Relaxed structures from a DFT study of AlMeCl2 adsorbed on bare W(110)

They can include metastable forms and reference structures, such as a clean host or a free molecule. Learned potentials proposed many of the starting structures, and made any amorphous part.

A slab (AlCCl2H3W64), relaxed in r2SCAN+rVV10 with the first 32 atoms held:
71
Lattice="10.9511 0 0 -3.6504 10.3248 0 0 0 28" pbc="T T F"
W 0.913 1.291 5
W 3.65 1.291 5
W 6.388 1.291 5
W 9.126 1.291 5
W 0 3.872 5
W 2.738 3.872 5
W 5.476 3.872 5
W 8.213 3.872 5
W -0.913 6.453 5
W 1.825 6.453 5
W 4.563 6.453 5
W 7.301 6.453 5
W -1.825 9.034 5
W 0.913 9.034 5
W 3.65 9.034 5
W 6.388 9.034 5
W 0 0 7.235
W 2.738 0 7.235
W 5.476 0 7.235
W 8.213 0 7.235
W -0.913 2.581 7.235
W 1.825 2.581 7.235
W 4.563 2.581 7.235
W 7.301 2.581 7.235
W -1.825 5.162 7.235
W 0.913 5.162 7.235
W 3.65 5.162 7.235
W 6.388 5.162 7.235
W -2.738 7.744 7.235
W 0 7.744 7.235
W 2.738 7.744 7.235
W 5.476 7.744 7.235
W 0.914 1.29 9.471
W 3.646 1.294 9.481
W 6.388 1.291 9.481
W 9.126 1.285 9.472
W -0.013 3.871 9.473
W 2.734 3.874 9.476
W 5.471 3.874 9.481
W 8.213 3.869 9.475
W -0.904 6.447 9.487
W 7.312 6.447 9.488
W 1.821 6.465 9.473
W 4.564 6.452 9.471
W -1.816 9.026 9.488
W 0.915 9.036 9.475
W 3.656 9.036 9.472
W 6.391 9.033 9.466
W -0.002 0.006 11.635
W 2.734 0.03 11.628
W 5.484 0.012 11.623
W -0.909 2.571 11.625
W 1.821 2.593 11.642
W 4.559 2.584 11.646
W 7.292 2.57 11.623
W 0.901 5.171 11.643
W 3.638 5.163 11.642
W 6.359 5.156 11.628
W 2.748 7.743 11.625
W 5.47 7.743 11.634
W 8.183 7.765 11.612
W 4.572 10.318 11.636
W 9.113 5.128 11.742
W 0.028 7.767 11.742
Al -0.136 5.903 14.047
Cl 8.592 5.378 14.222
Cl -0.378 8.174 14.224
H 0.793 4.155 15.649
C 0.786 5.247 15.631
H 1.823 5.59 15.643
H 0.293 5.605 16.539

A slab (AlCCl2H3W64), relaxed in r2SCAN+rVV10 with the first 32 atoms held:
71
Lattice="10.9511 0 0 -3.6504 10.3248 0 0 0 28" pbc="T T F"
W 0.913 1.291 5
W 3.65 1.291 5
W 6.388 1.291 5
W 9.126 1.291 5
W 0 3.872 5
W 2.738 3.872 5
W 5.476 3.872 5
W 8.213 3.872 5
W -0.913 6.453 5
W 1.825 6.453 5
W 4.563 6.453 5
W 7.301 6.453 5
W -1.825 9.034 5
W 0.913 9.034 5
W 3.65 9.034 5
W 6.388 9.034 5
W 0 0 7.235
W 2.738 0 7.235
W 5.476 0 7.235
W 8.213 0 7.235
W -0.913 2.581 7.235
W 1.825 2.581 7.235
W 4.563 2.581 7.235
W 7.301 2.581 7.235
W -1.825 5.162 7.235
W 0.913 5.162 7.235
W 3.65 5.162 7.235
W 6.388 5.162 7.235
W -2.738 7.744 7.235
W 0 7.744 7.235
W 2.738 7.744 7.235
W 5.476 7.744 7.235
W 0.913 1.285 9.472
W 3.651 1.29 9.471
W 6.384 1.294 9.481
W 9.125 1.291 9.481
W -0.001 3.869 9.475
W 2.725 3.871 9.473
W 5.472 3.874 9.476
W 8.209 3.875 9.481
W -0.901 6.447 9.488
W 1.833 6.447 9.487
W 4.559 6.465 9.473
W 7.301 6.452 9.471
W -1.823 9.032 9.467
W 0.922 9.026 9.488
W 3.653 9.036 9.475
W 6.393 9.036 9.472
W 2.736 0.006 11.635
W 5.472 0.03 11.628
W 8.221 0.012 11.624
W 1.829 2.571 11.625
W 4.558 2.593 11.643
W 7.297 2.584 11.646
W 10.03 2.569 11.623
W 3.639 5.171 11.642
W 6.376 5.163 11.643
W 9.097 5.156 11.628
W 5.486 7.743 11.625
W 8.207 7.743 11.635
W -0.03 7.765 11.612
W -3.642 10.318 11.636
W 0.899 5.129 11.742
W 2.765 7.767 11.742
Al 2.606 5.903 14.047
Cl 0.388 5.363 14.227
Cl 2.358 8.172 14.225
H 3.577 4.154 15.622
C 3.542 5.246 15.622
H 4.569 5.616 15.642
H 3.037 5.576 16.534

A slab (AlCCl2H3W64), relaxed in r2SCAN+rVV10 with the first 32 atoms held:
71
Lattice="10.9511 0 0 -3.6504 10.3248 0 0 0 28" pbc="T T F"
W 0.913 1.291 5
W 3.65 1.291 5
W 6.388 1.291 5
W 9.126 1.291 5
W 0 3.872 5
W 2.738 3.872 5
W 5.476 3.872 5
W 8.213 3.872 5
W -0.913 6.453 5
W 1.825 6.453 5
W 4.563 6.453 5
W 7.301 6.453 5
W -1.825 9.034 5
W 0.913 9.034 5
W 3.65 9.034 5
W 6.388 9.034 5
W 0 0 7.235
W 2.738 0 7.235
W 5.476 0 7.235
W 8.213 0 7.235
W -0.913 2.581 7.235
W 1.825 2.581 7.235
W 4.563 2.581 7.235
W 7.301 2.581 7.235
W -1.825 5.162 7.235
W 0.913 5.162 7.235
W 3.65 5.162 7.235
W 6.388 5.162 7.235
W -2.738 7.744 7.235
W 0 7.744 7.235
W 2.738 7.744 7.235
W 5.476 7.744 7.235
W 0.908 1.292 9.47
W 3.648 1.292 9.473
W 6.376 1.3 9.486
W 9.117 1.295 9.479
W 0.003 3.87 9.476
W 2.751 3.864 9.485
W 5.485 3.862 9.484
W 8.213 3.877 9.473
W 1.827 6.449 9.477
W -0.91 6.452 9.48
W 4.563 6.452 9.478
W 7.303 6.467 9.459
W -1.823 9.038 9.479
W 0.914 9.03 9.477
W 3.653 9.034 9.478
W 6.385 9.038 9.475
W -0.887 2.582 11.626
W 1.805 2.575 11.627
W -1.81 5.17 11.631
W 0.921 5.167 11.644
W 3.653 5.178 11.635
W 6.403 5.188 11.633
W -0.005 7.733 11.646
W 2.731 7.732 11.643
W 5.474 7.739 11.647
W 8.197 7.732 11.634
W -0.931 10.306 11.614
W 1.815 10.288 11.61
W 4.567 10.307 11.63
W 7.291 10.317 11.637
W 4.539 2.551 11.75
W 7.311 2.599 11.712
Al 6.125 3.796 13.99
Cl 7.756 2.161 14.192
Cl 4.31 2.458 14.274
C 6.258 5.01 15.509
H 7.18 5.592 15.468
H 5.417 5.706 15.519
H 6.247 4.438 16.442

A slab (AlCCl2H3W64), relaxed in r2SCAN+rVV10 with the first 32 atoms held:
71
Lattice="10.9511 0 0 -3.6504 10.3248 0 0 0 28" pbc="T T F"
W 0.913 1.291 5
W 3.65 1.291 5
W 6.388 1.291 5
W 9.126 1.291 5
W 0 3.872 5
W 2.738 3.872 5
W 5.476 3.872 5
W 8.213 3.872 5
W -0.913 6.453 5
W 1.825 6.453 5
W 4.563 6.453 5
W 7.301 6.453 5
W -1.825 9.034 5
W 0.913 9.034 5
W 3.65 9.034 5
W 6.388 9.034 5
W 0 0 7.235
W 2.738 0 7.235
W 5.476 0 7.235
W 8.213 0 7.235
W -0.913 2.581 7.235
W 1.825 2.581 7.235
W 4.563 2.581 7.235
W 7.301 2.581 7.235
W -1.825 5.162 7.235
W 0.913 5.162 7.235
W 3.65 5.162 7.235
W 6.388 5.162 7.235
W -2.738 7.744 7.235
W 0 7.744 7.235
W 2.738 7.744 7.235
W 5.476 7.744 7.235
W 0.918 1.291 9.474
W 3.652 1.289 9.467
W 6.398 1.28 9.488
W 9.13 1.293 9.472
W 0.001 3.872 9.48
W 2.739 3.868 9.475
W 5.476 3.871 9.472
W 8.21 3.875 9.478
W 1.826 6.45 9.476
W -0.916 6.455 9.479
W 4.551 6.453 9.475
W 7.298 6.455 9.473
W -1.826 9.034 9.471
W 0.922 9.029 9.485
W 3.656 9.027 9.487
W 6.382 9.047 9.478
W 0.011 0.001 11.63
W 2.731 -0.001 11.635
W 5.447 0.014 11.615
W -0.905 2.591 11.619
W 1.832 2.576 11.637
W 4.562 2.581 11.636
W 7.296 2.609 11.626
W 0.906 5.153 11.627
W 3.652 5.155 11.628
W 6.384 5.17 11.639
W 9.122 5.163 11.642
W -0.027 7.739 11.623
W 5.472 7.742 11.635
W 8.203 7.744 11.64
W 2.727 7.717 11.737
W 8.225 0.026 11.759
H 7.46 1.363 13.938
Al 4.381 8.739 13.918
C 8.019 0.462 14.207
Cl 2.222 8.096 14.232
H 8.987 0.757 14.611
H 7.412 0.107 15.063
Cl 5.502 7.947 15.53

A slab (AlCCl2H3W64), relaxed in r2SCAN+rVV10 with the first 32 atoms held:
71
Lattice="10.9511 0 0 -3.6504 10.3248 0 0 0 28" pbc="T T F"
W 0.913 1.291 5
W 3.65 1.291 5
W 6.388 1.291 5
W 9.126 1.291 5
W 0 3.872 5
W 2.738 3.872 5
W 5.476 3.872 5
W 8.213 3.872 5
W -0.913 6.453 5
W 1.825 6.453 5
W 4.563 6.453 5
W 7.301 6.453 5
W -1.825 9.034 5
W 0.913 9.034 5
W 3.65 9.034 5
W 6.388 9.034 5
W 0 0 7.235
W 2.738 0 7.235
W 5.476 0 7.235
W 8.213 0 7.235
W -0.913 2.581 7.235
W 1.825 2.581 7.235
W 4.563 2.581 7.235
W 7.301 2.581 7.235
W -1.825 5.162 7.235
W 0.913 5.162 7.235
W 3.65 5.162 7.235
W 6.388 5.162 7.235
W -2.738 7.744 7.235
W 0 7.744 7.235
W 2.738 7.744 7.235
W 5.476 7.744 7.235
W 0.906 1.282 9.45
W 3.649 1.285 9.475
W 6.378 1.296 9.475
W 9.121 1.29 9.479
W -0.009 3.876 9.486
W 2.739 3.866 9.469
W 5.471 3.876 9.481
W 8.203 3.868 9.463
W -0.9 6.449 9.493
W 1.826 6.455 9.495
W 4.565 6.46 9.474
W 7.307 6.453 9.483
W -1.815 9.027 9.482
W 0.916 9.043 9.462
W 3.654 9.036 9.484
W 6.4 9.034 9.464
W 0.006 0.009 11.623
W 5.474 0.013 11.631
W 8.209 0.021 11.628
W 1.785 2.533 11.626
W 7.293 2.587 11.64
W 10.031 2.573 11.638
W 6.461 5.128 11.636
W 8.148 7.772 11.64
W -0.901 10.307 11.644
W 4.55 2.609 11.696
W 0.971 5.09 11.708
W 3.684 5.193 11.692
W 9.118 5.152 11.68
W 5.496 7.735 11.663
W 0.013 7.754 11.677
W 2.691 7.804 11.656
Cl -0.387 6.08 13.566
Cl 4.026 6.941 13.57
Al 2.761 3.725 13.715
C 2.768 3.956 15.652
H 2.289 4.899 15.929
H 3.788 3.971 16.042
H 2.228 3.147 16.148

The free adsorbate (AlCCl2H3), relaxed in r2SCAN+rVV10:
7
AlCCl2H3
Al -0.621 0.437 -0.578
C 0.646 -0.45 0.565
H 1.652 -0.044 0.449
H 0.675 -1.524 0.376
H 0.36 -0.316 1.612
Cl -0.329 2.396 -1.236
Cl -2.384 -0.5 -1.188

A slab (AlCCl2H3W64), relaxed in rev-vdW-DF2 with the first 32 atoms held:
71
Lattice="10.9873 0 0 -3.6624 10.3589 0 0 0 28.0924" pbc="T T F"
W 0.916 1.295 5.016
W 3.662 1.295 5.016
W 6.409 1.295 5.016
W 9.156 1.295 5.016
W 0 3.885 5.016
W 2.747 3.885 5.016
W 5.494 3.885 5.016
W 8.24 3.885 5.016
W -0.916 6.474 5.016
W 1.831 6.474 5.016
W 4.578 6.474 5.016
W 7.325 6.474 5.016
W -1.831 9.064 5.016
W 0.916 9.064 5.016
W 3.662 9.064 5.016
W 6.409 9.064 5.016
W 0 0 7.259
W 2.747 0 7.259
W 5.494 0 7.259
W 8.24 0 7.259
W -0.916 2.59 7.259
W 1.831 2.59 7.259
W 4.578 2.59 7.259
W 7.325 2.59 7.259
W -1.831 5.179 7.259
W 0.916 5.179 7.259
W 3.662 5.179 7.259
W 6.409 5.179 7.259
W -2.747 7.77 7.259
W 0 7.77 7.259
W 2.747 7.77 7.259
W 5.494 7.77 7.259
W 0.916 1.289 9.5
W 3.664 1.294 9.498
W 6.405 1.299 9.508
W 9.155 1.295 9.509
W 0 3.883 9.503
W 2.733 3.882 9.498
W 5.489 3.887 9.502
W 8.235 3.887 9.508
W -0.904 6.467 9.515
W 1.84 6.468 9.514
W 4.575 6.488 9.498
W 7.326 6.474 9.498
W -1.828 9.062 9.495
W 0.926 9.055 9.515
W 3.664 9.065 9.504
W 6.415 9.066 9.501
W -0.025 7.787 11.643
W 2.746 0.005 11.667
W 5.493 0.033 11.659
W 8.25 0.015 11.659
W 1.834 2.578 11.658
W 4.572 2.604 11.675
W 7.32 2.593 11.679
W 10.061 2.576 11.659
W 3.653 5.186 11.671
W 6.394 5.18 11.675
W 9.124 5.169 11.659
W 5.506 7.771 11.658
W 8.235 7.768 11.667
W -3.653 10.352 11.67
W 0.904 5.147 11.774
W 2.773 7.791 11.774
Al 2.657 5.888 14.093
Cl 0.413 5.364 14.268
Cl 2.414 8.179 14.27
H 3.578 4.132 15.708
C 3.574 5.232 15.695
H 4.618 5.579 15.706
H 3.073 5.594 16.605

A slab (AlCCl2H3W64), relaxed in vdW-DF2 with the first 32 atoms held:
71
Lattice="11.2424 0 0 -3.7475 10.5994 0 0 0 28.7448" pbc="T T F"
W 0.937 1.325 5.133
W 3.747 1.325 5.133
W 6.558 1.325 5.133
W 9.369 1.325 5.133
W 0 3.975 5.133
W 2.811 3.975 5.133
W 5.622 3.975 5.133
W 8.431 3.975 5.133
W -0.937 6.625 5.133
W 1.873 6.625 5.133
W 4.684 6.625 5.133
W 7.495 6.625 5.133
W -1.874 9.274 5.133
W 0.937 9.274 5.133
W 3.747 9.274 5.133
W 6.558 9.274 5.133
W 0 0 7.428
W 2.811 0 7.428
W 5.622 0 7.428
W 8.431 0 7.428
W -0.937 2.65 7.428
W 1.873 2.65 7.428
W 4.684 2.65 7.428
W 7.495 2.65 7.428
W -1.874 5.299 7.428
W 0.937 5.299 7.428
W 3.747 5.299 7.428
W 6.558 5.299 7.428
W -2.811 7.95 7.428
W 0 7.95 7.428
W 2.811 7.95 7.428
W 5.622 7.95 7.428
W 0.936 1.319 9.725
W 3.748 1.324 9.721
W 6.554 1.329 9.731
W 9.367 1.326 9.733
W 0 3.975 9.73
W 2.795 3.974 9.724
W 5.616 3.979 9.725
W 8.427 3.977 9.732
W -0.923 6.616 9.739
W 1.883 6.618 9.744
W 4.68 6.64 9.724
W 7.495 6.625 9.721
W -1.871 9.273 9.719
W 0.949 9.264 9.739
W 3.747 9.274 9.73
W 6.564 9.277 9.725
W 2.812 0.004 11.943
W 5.624 0.035 11.93
W 8.441 0.018 11.936
W 1.876 2.632 11.929
W 10.292 2.635 11.936
W 4.676 2.667 11.947
W 6.539 5.302 11.947
W 9.336 5.285 11.93
W 8.428 7.946 11.943
W -0.026 7.968 11.915
W 5.639 7.953 11.929
W -3.739 10.593 11.945
W 7.488 2.655 11.953
W 3.738 5.306 11.952
W 0.921 5.267 12.063
W 2.835 7.976 12.063
Al 2.8 5.972 14.471
Cl 0.569 5.383 14.7
Cl 2.604 8.272 14.699
H 3.834 4.168 15.981
C 3.819 5.261 16.003
H 4.852 5.616 15.974
H 3.365 5.584 16.944

A slab (AlCCl2H3W64), relaxed in rev-vdW-DF2 with the first 32 atoms held:
71
Lattice="10.9873 0 0 -3.6624 10.3589 0 0 0 28.0924" pbc="T T F"
W 0.916 1.295 5.016
W 3.662 1.295 5.016
W 6.409 1.295 5.016
W 9.156 1.295 5.016
W 0 3.885 5.016
W 2.747 3.885 5.016
W 5.494 3.885 5.016
W 8.24 3.885 5.016
W -0.916 6.474 5.016
W 1.831 6.474 5.016
W 4.578 6.474 5.016
W 7.325 6.474 5.016
W -1.831 9.064 5.016
W 0.916 9.064 5.016
W 3.662 9.064 5.016
W 6.409 9.064 5.016
W 0 0 7.259
W 2.747 0 7.259
W 5.494 0 7.259
W 8.24 0 7.259
W -0.916 2.59 7.259
W 1.831 2.59 7.259
W 4.578 2.59 7.259
W 7.325 2.59 7.259
W -1.831 5.179 7.259
W 0.916 5.179 7.259
W 3.662 5.179 7.259
W 6.409 5.179 7.259
W -2.747 7.77 7.259
W 0 7.77 7.259
W 2.747 7.77 7.259
W 5.494 7.77 7.259
W 0.908 1.286 9.476
W 3.661 1.289 9.502
W 6.399 1.301 9.505
W 9.152 1.295 9.507
W -0.009 3.889 9.514
W 2.748 3.88 9.497
W 5.489 3.888 9.508
W 8.23 3.881 9.491
W -0.903 6.469 9.52
W 1.832 6.476 9.523
W 4.58 6.482 9.498
W 7.331 6.475 9.509
W -1.82 9.057 9.509
W 0.919 9.073 9.49
W 3.667 9.065 9.512
W 6.421 9.063 9.492
W 0.006 0.01 11.657
W 5.492 0.017 11.667
W 8.238 0.022 11.661
W 1.792 2.54 11.66
W 4.567 2.617 11.727
W 7.316 2.593 11.675
W 10.061 2.581 11.669
W 0.984 5.103 11.736
W 6.483 5.145 11.666
W 3.7 5.209 11.722
W 9.15 5.173 11.712
W 0.006 7.778 11.709
W 2.691 7.835 11.685
W 5.513 7.757 11.694
W 8.173 7.798 11.669
W -0.905 10.34 11.676
Cl -0.364 6.082 13.611
Cl 4.025 6.976 13.612
Al 2.785 3.729 13.758
C 2.769 3.932 15.709
H 2.439 4.944 15.991
H 3.773 3.769 16.13
H 2.081 3.207 16.17

A slab (AlCCl2H3W64), relaxed in vdW-DF2 with the first 32 atoms held:
71
Lattice="11.2424 0 0 -3.7475 10.5994 0 0 0 28.7448" pbc="T T F"
W 0.937 1.325 5.133
W 3.747 1.325 5.133
W 6.558 1.325 5.133
W 9.369 1.325 5.133
W 0 3.975 5.133
W 2.811 3.975 5.133
W 5.622 3.975 5.133
W 8.431 3.975 5.133
W -0.937 6.625 5.133
W 1.873 6.625 5.133
W 4.684 6.625 5.133
W 7.495 6.625 5.133
W -1.874 9.274 5.133
W 0.937 9.274 5.133
W 3.747 9.274 5.133
W 6.558 9.274 5.133
W 0 0 7.428
W 2.811 0 7.428
W 5.622 0 7.428
W 8.431 0 7.428
W -0.937 2.65 7.428
W 1.873 2.65 7.428
W 4.684 2.65 7.428
W 7.495 2.65 7.428
W -1.874 5.299 7.428
W 0.937 5.299 7.428
W 3.747 5.299 7.428
W 6.558 5.299 7.428
W -2.811 7.95 7.428
W 0 7.95 7.428
W 2.811 7.95 7.428
W 5.622 7.95 7.428
W 0.929 1.315 9.698
W 3.744 1.319 9.726
W 6.545 1.332 9.728
W 9.363 1.324 9.73
W -0.005 3.979 9.739
W 2.814 3.971 9.728
W 5.618 3.978 9.729
W 8.423 3.974 9.716
W 1.874 6.626 9.75
W 4.687 6.635 9.726
W 7.501 6.626 9.73
W -1.863 9.267 9.73
W 0.939 9.281 9.715
W 3.749 9.275 9.737
W 6.568 9.272 9.718
W -0.923 6.618 9.75
W 0.01 0.015 11.931
W 5.624 0.022 11.941
W 8.434 0.028 11.932
W 1.825 2.595 11.947
W 10.291 2.636 11.939
W 7.48 2.652 11.95
W 6.632 5.264 11.934
W 8.359 7.981 11.939
W -0.92 10.575 11.945
W 4.674 2.68 12.007
W 1.012 5.208 12.012
W 3.787 5.321 11.999
W 9.353 5.29 11.986
W 5.651 7.936 11.97
W 0.007 7.966 11.982
W 2.749 8.024 11.958
Cl -0.341 6.207 13.997
Cl 4.093 7.209 14.005
Al 2.882 3.784 14.059
C 2.849 3.98 16.026
H 2.495 4.977 16.304
H 2.18 3.244 16.479
H 3.847 3.842 16.45
